Relaxed structures: Rb2KRhCl6

In Rb2KRhCl6, one Cl atom in 18 was replaced by S or Te. All runs used one cell of 30 atoms, in which the atoms and the lattice relaxed.

Rb2KRhCl6 (P-3m1), relaxed in r2SCAN+rVV10:
{"group": "P-3m1", "cell": {"a": 6.978, "c": 7.455}, "sites": [["Cl", "6i", 0.1593, 0.3187, 0.3162], ["K", "1a", 0, 0, 0], ["Rb", "2d", "1/3", "2/3", 0.6537], ["Rh", "1b", 0, 0, 0.5]]}

S substituting for Cl in Rb2KRhCl6 (P-3m1), 1 in 18, spin-polarized, relaxed in HSE06:
30
Lattice="-7.1704 -0.0393 -7.6202 3.6513 6.255 -7.65 3.6048 -6.2528 -7.67" pbc="T T T"
Rh 0.051 -0.022 -19.109
Cl -1.593 -1.011 -17.737
Cl 1.73 -0.948 -17.733
Cl 0.012 1.896 -17.741
K 0.049 -0.008 -15.297
K 7.227 0.011 -15.288
Cl 1.702 0.919 -12.854
Cl 5.551 0.936 -12.865
Cl -1.599 0.976 -12.858
Cl -1.956 -5.296 -12.826
Cl 0.006 -1.919 -12.847
Cl -3.519 4.318 -12.813
Rb -3.528 -2.135 -12.561
Rb 3.607 -2.151 -12.531
Rb 0.087 4.209 -12.515
Rh 0.031 -0.007 -11.475
Rb 0.057 -4.198 -10.461
Rb 3.598 1.969 -10.437
Rb -3.464 2.139 -10.409
Cl 3.663 -4.367 -10.09
S -5.518 -0.992 -10.124
Cl 1.668 -0.991 -10.091
Cl -1.645 -0.933 -10.103
Cl 0.062 1.909 -10.102
Cl 2.044 5.26 -10.076
K 0.009 -0.005 -7.625
Cl 0.048 -1.947 -5.18
Cl 1.713 0.934 -5.178
Cl -1.665 0.964 -5.24
Rh 0.072 -0.042 -3.786

S substituting for Cl in Rb2KRhCl6 (P-3m1), 1 in 18, spin-polarized, relaxed in PBEsol:
30
Lattice="-6.9865 -0.021 -7.5385 3.5247 6.0705 -7.551 3.503 -6.0751 -7.5651" pbc="T T T"
Rh 0.018 -0.014 -18.866
Cl -1.621 -0.977 -17.496
Cl 1.679 -0.941 -17.495
Cl -0.004 1.897 -17.514
K 0.023 0.006 -15.102
K -3.46 6.037 -15.067
Cl -1.865 -5.129 -12.679
Cl 0.002 -1.898 -12.698
Cl 1.667 0.933 -12.692
Cl 5.354 0.927 -12.704
Cl -1.616 0.969 -12.703
Cl -3.465 4.155 -12.659
Rb -3.451 -2.063 -12.453
Rb 3.5 -2.055 -12.399
Rb 0.033 4.072 -12.393
Rh 0.008 -0.001 -11.329
Rb 0.03 -4.063 -10.284
Rb 3.501 1.966 -10.261
Rb -3.439 2.04 -10.242
Cl 3.544 -4.2 -9.954
S -5.333 -0.982 -10.01
Cl 1.638 -0.972 -9.952
Cl -1.654 -0.937 -9.973
Cl 0.024 1.898 -9.959
Cl 1.914 5.096 -9.943
K -0.019 -0.001 -7.544
Cl -1.655 0.959 -5.172
Cl 0.026 -1.925 -5.149
Cl 1.682 0.929 -5.148
Rh 0.075 -0.047 -3.739

S substituting for Cl in Rb2KRhCl6 (P-3m1), 1 in 18, spin-polarized, relaxed in r2SCAN:
30
Lattice="-7.0699 -0.0252 -7.5724 3.5827 6.1476 -7.5967 3.5572 -6.1538 -7.6137" pbc="T T T"
Rh 0.041 -0.019 -18.975
Cl -1.614 -1.001 -17.593
Cl 1.727 -0.956 -17.596
Cl 0.017 1.915 -17.609
K 0.045 0.001 -15.19
K 7.114 -0.007 -15.18
Cl -1.885 -5.193 -12.757
Cl 0.016 -1.925 -12.776
Cl 1.702 0.942 -12.773
Cl 5.433 0.938 -12.782
Cl -1.622 0.975 -12.779
Cl -3.495 4.207 -12.736
Rb -3.475 -2.091 -12.54
Rb 3.556 -2.098 -12.495
Rb 0.057 4.128 -12.486
Rh 0.025 -0.005 -11.395
Rb 0.046 -4.121 -10.331
Rb 3.548 1.968 -10.303
Rb -3.452 2.083 -10.279
S -5.403 -0.989 -10.055
Cl 3.603 -4.255 -10.007
Cl -1.655 -0.954 -10.023
Cl 1.678 -0.988 -10.007
Cl 0.042 1.919 -10.013
Cl 1.957 5.154 -9.996
K -0.002 -0.003 -7.58
Cl 0.036 -1.952 -5.172
Cl 1.71 0.943 -5.169
Cl -1.676 0.968 -5.212
Rh 0.08 -0.048 -3.753

S substituting for Cl in Rb2KRhCl6 (P-3m1), 1 in 18, spin-polarized, relaxed in r2SCAN+rVV10:
30
Lattice="-6.9508 -0.0272 -7.4467 3.5252 6.044 -7.4712 3.499 -6.053 -7.4909" pbc="T T T"
Rh 0.045 -0.021 -18.661
Cl -1.613 -0.999 -17.285
Cl 1.731 -0.961 -17.29
Cl 0.027 1.916 -17.307
K 0.051 0.002 -14.939
K 6.998 -0.011 -14.934
Cl -1.821 -5.098 -12.563
Cl 0.024 -1.928 -12.582
Cl 1.705 0.944 -12.571
Cl 5.319 0.941 -12.586
Cl -1.621 0.97 -12.583
Cl -3.439 4.102 -12.533
Rb -3.418 -2.058 -12.411
Rb 3.502 -2.058 -12.356
Rb 0.054 4.049 -12.345
Rh 0.027 -0.009 -11.206
Rb 0.046 -4.056 -10.095
Rb 3.494 1.943 -10.062
Rb -3.402 2.04 -10.038
S -5.277 -0.995 -9.881
Cl 3.547 -4.154 -9.834
Cl -1.654 -0.965 -9.848
Cl 1.68 -0.992 -9.825
Cl 0.039 1.915 -9.83
Cl 1.899 5.049 -9.821
K -0.003 -0.009 -7.458
Cl 0.033 -1.954 -5.106
Cl 1.709 0.943 -5.105
Cl -1.675 0.968 -5.141
Rh 0.081 -0.049 -3.695

Te substituting for Cl in Rb2KRhCl6 (P-3m1), 1 in 18, spin-polarized, relaxed in HSE06:
30
Lattice="-7.1871 -0.0939 -7.4644 3.9954 6.2686 -7.7589 3.8647 -6.2292 -7.789" pbc="T T T"
Rh 0.458 -0.021 -19.171
Cl 0.224 1.924 -17.853
Cl 2.294 -0.705 -17.848
Cl -1.004 -1.19 -17.736
K 7.393 0.006 -15.45
K 0.502 0.074 -15.373
Cl 0.555 -1.871 -12.95
Cl 5.794 0.724 -13.002
Cl -2.065 -5.143 -12.856
Cl -1.334 0.844 -12.901
Cl 1.949 1.14 -12.894
Cl -3.168 4.292 -12.728
Rb -3.234 -2.014 -12.567
Rb 0.286 4.205 -12.583
Rb 3.986 -2.187 -12.547
Rh 0.396 0.005 -11.533
Rb 0.355 -4.261 -10.731
Rb 3.985 1.99 -10.551
Rb -3.078 2.12 -10.371
Cl 2.5 5.048 -10.312
Cl 3.718 -4.422 -10.172
Cl -1.159 -1.131 -10.181
Cl 2.117 -0.832 -10.157
Cl 0.247 1.886 -10.12
Te -5.197 -0.952 -9.631
K 0.296 -0.057 -7.629
Cl -1.632 0.73 -5.355
Cl 0.509 -1.965 -5.156
Cl 1.765 1.089 -5.075
Rh 0.158 -0.076 -3.789

Te substituting for Cl in Rb2KRhCl6 (P-3m1), 1 in 18, spin-polarized, relaxed in PBEsol:
30
Lattice="-6.9479 -0.1203 -7.4153 3.8071 6.0437 -7.6298 3.6661 -6.0398 -7.6956" pbc="T T T"
Rh 0.36 -0.046 -18.937
Cl 2.099 -0.888 -17.601
Cl 0.307 1.9 -17.634
Cl -1.211 -1.059 -17.524
K 0.392 0.034 -15.187
K 7.122 0.004 -15.222
Cl 0.315 -1.912 -12.812
Cl -1.344 0.92 -12.773
Cl 1.939 0.946 -12.762
Cl 5.569 0.903 -12.838
Cl -1.865 -5.106 -12.729
Cl -3.249 4.066 -12.567
Rb 3.783 -2.113 -12.473
Rb -3.183 -2.036 -12.54
Rb 0.256 4.039 -12.464
Rh 0.298 -0.042 -11.406
Rb 0.287 -4.114 -10.472
Rb 3.723 1.882 -10.326
Rb -3.104 1.971 -10.195
Cl -1.342 -1.025 -10.07
Cl 2.235 4.982 -10.099
Cl 3.759 -4.249 -10.048
Cl 1.925 -1.006 -10.021
Cl 0.279 1.838 -10.007
Te -5.028 -1.192 -9.58
K 0.187 -0.063 -7.559
Cl 0.165 -1.98 -5.158
Cl -1.548 0.911 -5.239
Cl 1.814 0.871 -5.076
Rh 0.152 -0.118 -3.745

Te substituting for Cl in Rb2KRhCl6 (P-3m1), 1 in 18, spin-polarized, relaxed in r2SCAN:
30
Lattice="-7.0164 -0.1076 -7.434 3.8627 6.1216 -7.6775 3.7498 -6.1415 -7.7475" pbc="T T T"
Rh 0.426 -0.073 -19.043
Cl 2.19 -0.939 -17.709
Cl 0.393 1.888 -17.713
Cl -1.159 -1.104 -17.612
K 0.454 0.002 -15.269
K 7.193 0.005 -15.321
Cl 0.365 -1.949 -12.88
Cl 5.671 0.897 -12.904
Cl -1.849 -5.192 -12.812
Cl -1.328 0.911 -12.847
Cl 1.998 0.957 -12.834
Cl -3.287 4.131 -12.651
Rb 3.86 -2.162 -12.567
Rb -3.198 -2.07 -12.594
Rb 0.276 4.094 -12.571
Rh 0.343 -0.051 -11.467
Rb 0.317 -4.195 -10.529
Rb 3.812 1.894 -10.362
Rb -3.085 2.03 -10.233
Cl 2.265 5.045 -10.165
Cl 3.801 -4.303 -10.102
Cl -1.302 -1.058 -10.112
Cl 1.998 -1.015 -10.07
Cl 0.319 1.857 -10.06
Te -5.084 -1.13 -9.572
K 0.228 -0.069 -7.591
Cl -1.582 0.898 -5.297
Cl 0.237 -1.997 -5.153
Cl 1.83 0.926 -5.091
Rh 0.153 -0.095 -3.751

Te substituting for Cl in Rb2KRhCl6 (P-3m1), 1 in 18, spin-polarized, relaxed in r2SCAN+rVV10:
30
Lattice="-6.8557 -0.1211 -7.27 3.825 6.0067 -7.544 3.7131 -6.0558 -7.6366" pbc="T T T"
Rh 0.508 -0.109 -18.705
Cl 2.265 -0.99 -17.378
Cl 0.508 1.859 -17.391
Cl -1.088 -1.123 -17.28
K 7.093 -0.021 -15.081
K 0.523 -0.019 -14.998
Cl 0.397 -1.972 -12.674
Cl 5.598 0.899 -12.71
Cl -1.724 -5.136 -12.612
Cl -1.279 0.897 -12.643
Cl 2.053 0.931 -12.613
Rb -3.11 -2.067 -12.435
Rb 3.835 -2.14 -12.425
Cl -3.198 4.005 -12.409
Rb 0.318 4 -12.425
Rh 0.384 -0.074 -11.266
Rb 0.351 -4.143 -10.287
Rb 3.794 1.842 -10.104
Cl 2.233 4.93 -9.982
Cl 3.807 -4.222 -9.931
Cl -1.271 -1.072 -9.929
Cl 2.028 -1.052 -9.868
Cl 0.365 1.834 -9.867
Rb -2.996 1.974 -9.948
Te -4.923 -1.158 -9.313
K 0.257 -0.084 -7.46
Cl -1.553 0.899 -5.216
Cl 0.233 -2.005 -5.073
Cl 1.854 0.905 -5.011
Rh 0.171 -0.104 -3.68
